Relaxed structures from a DFT study of these cases:
- the reaction C6H17N2Si* + H2O → SiMe2(NMe2)2 + OH* at a full inhibitor layer of bis(dimethylamino)dimethylsilane (bound by SiMe2(NMe2)2 → SiC6H17N2* + ½ H2; 1.9 per nm²) on bare Ru(0001)
- H2O adsorbed on a full inhibitor layer of bis(dimethylamino)dimethylsilane (bound by SiMe2(NMe2)2 → SiC6H17N2* + ½ H2; 1.9 per nm²) on bare Ru(0001)

They can include metastable forms and reference structures, such as a clean host or a free molecule. Learned potentials proposed many of the starting structures, and made any amorphous part.

A slab (C12H35N4ORu100Si2), relaxed in r2SCAN+rVV10 with the first 50 atoms held:
154
Lattice="13.485 0 0 -6.7425 11.6784 0 0 0 27.5" pbc="T T F"
Ru 0 1.557 6
Ru 2.697 1.557 6
Ru 5.394 1.557 6
Ru 8.091 1.557 6
Ru 10.788 1.557 6
Ru -1.349 3.893 6
Ru 1.348 3.893 6
Ru 4.045 3.893 6
Ru 6.742 3.893 6
Ru 9.439 3.893 6
Ru -2.697 6.229 6
Ru 0 6.229 6
Ru 2.697 6.229 6
Ru 5.394 6.229 6
Ru 8.091 6.229 6
Ru -4.046 8.564 6
Ru -1.349 8.564 6
Ru 1.348 8.564 6
Ru 4.045 8.564 6
Ru 6.742 8.564 6
Ru -5.394 10.9 6
Ru -2.697 10.9 6
Ru 0 10.9 6
Ru 2.697 10.9 6
Ru 5.394 10.9 6
Ru 1.348 0.779 8.126
Ru 4.045 0.779 8.126
Ru 6.742 0.779 8.126
Ru 9.439 0.779 8.126
Ru 12.136 0.779 8.126
Ru 0 3.114 8.126
Ru 2.697 3.114 8.126
Ru 5.394 3.114 8.126
Ru 8.091 3.114 8.126
Ru 10.788 3.114 8.126
Ru -1.349 5.45 8.126
Ru 1.348 5.45 8.126
Ru 4.045 5.45 8.126
Ru 6.742 5.45 8.126
Ru 9.439 5.45 8.126
Ru -2.697 7.786 8.126
Ru 0 7.786 8.126
Ru 2.697 7.786 8.126
Ru 5.394 7.786 8.126
Ru 8.091 7.786 8.126
Ru -4.046 10.121 8.126
Ru -1.349 10.121 8.126
Ru 1.348 10.121 8.126
Ru 4.045 10.121 8.126
Ru 6.742 10.121 8.126
Ru 5.391 1.552 10.25
Ru 8.085 1.557 10.246
Ru 4.042 3.889 10.249
Ru 0.006 6.221 10.243
Ru 2.701 6.232 10.236
Ru 5.395 6.23 10.243
Ru -1.358 8.582 10.222
Ru 1.358 8.568 10.247
Ru -5.402 10.905 10.246
Ru -0.012 10.899 10.244
Ru 2.695 10.898 10.246
Ru -0.006 1.562 10.275
Ru 2.696 1.556 10.253
Ru 10.797 1.56 10.252
Ru -1.348 3.881 10.253
Ru 1.341 3.89 10.269
Ru 6.739 3.889 10.257
Ru 9.443 3.891 10.251
Ru -2.704 6.234 10.259
Ru 8.091 6.228 10.254
Ru -4.048 8.561 10.265
Ru 4.043 8.57 10.26
Ru 6.746 8.561 10.255
Ru -2.695 10.904 10.252
Ru 5.393 10.901 10.256
Ru 1.382 0.786 12.284
Ru 4.051 0.794 12.31
Ru 6.737 0.767 12.298
Ru 9.401 0.759 12.27
Ru 2.724 3.098 12.297
Ru 5.391 3.105 12.309
Ru 8.06 3.124 12.294
Ru 10.728 3.114 12.334
Ru -1.363 5.446 12.283
Ru 4.095 5.423 12.274
Ru 6.746 5.447 12.304
Ru 1.417 5.502 12.308
Ru 9.411 5.466 12.293
Ru -2.705 7.792 12.333
Ru -0.034 7.814 12.27
Ru 5.413 7.782 12.3
Ru 8.067 7.771 12.308
Ru -4.089 10.142 12.312
Ru 1.375 10.144 12.288
Ru 4.028 10.082 12.291
Ru 6.742 10.083 12.287
Ru 12.128 0.744 12.368
Ru 0.006 3.137 12.384
Ru 2.686 7.765 12.355
Ru -1.349 10.125 12.374
C -1.3 8.705 14.006
O 2.024 6.645 14.062
H -0.396 8.016 14.191
H -2.194 8.028 14.252
H -1.457 5.093 14.388
H -4.191 10.444 14.406
C 10.388 3.065 14.464
H 2.812 6.27 14.483
N 12.104 0.649 14.627
N -0.166 3.388 14.636
H 0.727 0.409 14.74
H 9.522 2.453 14.745
H 0.281 5.458 14.734
H 4.243 10.534 14.735
H 9.998 0.327 14.81
H 6.538 10.589 14.807
H 10.188 4.067 14.861
H 1.86 3.85 14.964
C -0.55 4.788 14.952
H 6.836 0.129 15.077
H 3.818 0.843 15.108
H 1.157 10.413 15.117
C 4.198 11.558 15.134
C 6.559 11.637 15.14
H 1.482 2.144 15.153
Si 11.924 2.365 15.154
C 1.113 3.148 15.346
H -3.877 8.931 15.31
C -3.896 10.016 15.413
Si -1.163 9.734 15.607
C 0.302 10.882 15.62
N -2.658 10.56 15.874
H -0.814 4.902 16.013
C 4.017 0.316 16.061
H -4.725 10.286 16.08
H 4.215 11.498 16.23
H 6.589 11.648 16.239
H 0.998 3.302 16.426
H 0.43 7.041 16.448
H 4.949 0.706 16.468
H 0.595 11.123 16.646
H 1.177 8.612 16.722
H 3.208 0.568 16.759
H -2.178 6.912 16.776
N -0.916 8.633 16.93
C 11.972 2.333 17.036
C 0.366 7.961 17.049
H 11.078 1.835 17.418
H -1.531 3.349 17.439
C -2.01 7.808 17.4
H -2.935 8.384 17.424
H -0.643 1.828 17.462
H 0.552 7.689 18.095
H -1.806 7.459 18.419

A slab (C12H35N4ORu100Si2), relaxed in r2SCAN+rVV10 with the first 50 atoms held:
154
Lattice="13.485 0 0 -6.7425 11.6784 0 0 0 27.5" pbc="T T F"
Ru 0 1.557 6
Ru 2.697 1.557 6
Ru 5.394 1.557 6
Ru 8.091 1.557 6
Ru 10.788 1.557 6
Ru -1.348 3.893 6
Ru 1.348 3.893 6
Ru 4.045 3.893 6
Ru 6.742 3.893 6
Ru 9.44 3.893 6
Ru -2.697 6.228 6
Ru 0 6.228 6
Ru 2.697 6.228 6
Ru 5.394 6.228 6
Ru 8.091 6.228 6
Ru -4.045 8.564 6
Ru -1.348 8.564 6
Ru 1.348 8.564 6
Ru 4.045 8.564 6
Ru 6.742 8.564 6
Ru -5.394 10.9 6
Ru -2.697 10.9 6
Ru 0 10.9 6
Ru 2.697 10.9 6
Ru 5.394 10.9 6
Ru 1.348 0.779 8.126
Ru 4.045 0.779 8.126
Ru 6.742 0.779 8.126
Ru 9.44 0.779 8.126
Ru 12.136 0.779 8.126
Ru 0 3.114 8.126
Ru 2.697 3.114 8.126
Ru 5.394 3.114 8.126
Ru 8.091 3.114 8.126
Ru 10.788 3.114 8.126
Ru -1.348 5.45 8.126
Ru 1.348 5.45 8.126
Ru 4.045 5.45 8.126
Ru 6.742 5.45 8.126
Ru 9.44 5.45 8.126
Ru -2.697 7.786 8.126
Ru 0 7.786 8.126
Ru 2.697 7.786 8.126
Ru 5.394 7.786 8.126
Ru 8.091 7.786 8.126
Ru -4.045 10.121 8.126
Ru -1.348 10.121 8.126
Ru 1.348 10.121 8.126
Ru 4.045 10.121 8.126
Ru 6.742 10.121 8.126
Ru 2.693 1.552 10.249
Ru 8.088 1.558 10.248
Ru 2.704 6.227 10.213
Ru -1.354 8.581 10.219
Ru -5.4 10.905 10.246
Ru -0.01 10.899 10.243
Ru 2.696 10.904 10.243
Ru -0.005 1.56 10.273
Ru 5.392 1.556 10.252
Ru 10.797 1.56 10.254
Ru -1.35 3.88 10.252
Ru 1.341 3.893 10.266
Ru 4.056 3.895 10.263
Ru 6.742 3.889 10.257
Ru 9.445 3.889 10.254
Ru -2.702 6.232 10.257
Ru 0.004 6.225 10.253
Ru 5.395 6.217 10.255
Ru 8.089 6.229 10.256
Ru -4.044 8.56 10.264
Ru 1.357 8.568 10.259
Ru 4.039 8.569 10.262
Ru 6.749 8.566 10.254
Ru -2.692 10.902 10.252
Ru 5.397 10.901 10.254
Ru 1.384 0.779 12.284
Ru 4.055 0.788 12.307
Ru 6.731 0.772 12.298
Ru 9.398 0.766 12.273
Ru 2.717 3.066 12.286
Ru 5.394 3.107 12.311
Ru 8.064 3.121 12.296
Ru 10.737 3.123 12.343
Ru -1.356 5.448 12.276
Ru 4.063 5.448 12.331
Ru 6.744 5.447 12.304
Ru 1.382 5.476 12.282
Ru 9.41 5.467 12.293
Ru -2.694 7.787 12.335
Ru -0.025 7.808 12.302
Ru 2.711 7.793 12.334
Ru 5.44 7.806 12.29
Ru 8.077 7.77 12.307
Ru -4.085 10.141 12.309
Ru 1.387 10.133 12.287
Ru 4.033 10.085 12.289
Ru 6.745 10.086 12.291
Ru 12.131 0.746 12.368
Ru 0.013 3.134 12.382
Ru -1.346 10.126 12.372
O 2.75 6.254 13.85
C -1.302 8.714 13.994
H -2.195 8.037 14.247
H -0.389 8.014 14.176
C 10.461 3.151 14.482
H -1.258 5.121 14.537
H -4.208 10.365 14.463
N 12.065 0.657 14.633
N -0.074 3.335 14.646
H 0.497 5.366 14.732
H 4.103 10.61 14.727
H 0.666 0.285 14.8
H 9.939 0.456 14.753
H 9.565 2.599 14.79
H 2.913 6.361 14.794
H 6.387 10.529 14.836
H 1.988 3.659 14.912
H 10.328 4.172 14.856
H 1.514 1.974 15.045
C -0.347 4.74 15.029
H 6.773 0.182 15.063
H 1.144 10.507 15.086
C 4.104 11.639 15.111
H 3.767 0.793 15.154
Si 11.966 2.379 15.162
C 6.464 11.572 15.176
C 1.21 2.987 15.294
H -3.858 8.865 15.365
C -3.897 9.949 15.466
Si -1.148 9.741 15.592
C 0.276 10.939 15.599
N -2.659 10.515 15.912
C 3.987 0.271 16.104
H -0.49 4.838 16.114
H -4.718 10.204 16.149
H 4.08 11.594 16.209
H 0.572 7.117 16.274
H 6.464 11.579 16.274
H 1.147 3.102 16.384
H 4.915 0.679 16.502
H 1.27 8.701 16.639
H 0.567 11.186 16.625
H -2.016 6.865 16.674
H 3.181 0.502 16.813
C 0.492 7.996 16.936
N -0.815 8.625 16.891
C 12.018 2.344 17.046
C -1.863 7.732 17.342
H 11.133 1.834 17.432
H -1.501 3.361 17.445
H -2.807 8.271 17.421
H -0.588 1.853 17.47
H 0.715 7.659 17.955
H -1.62 7.338 18.336
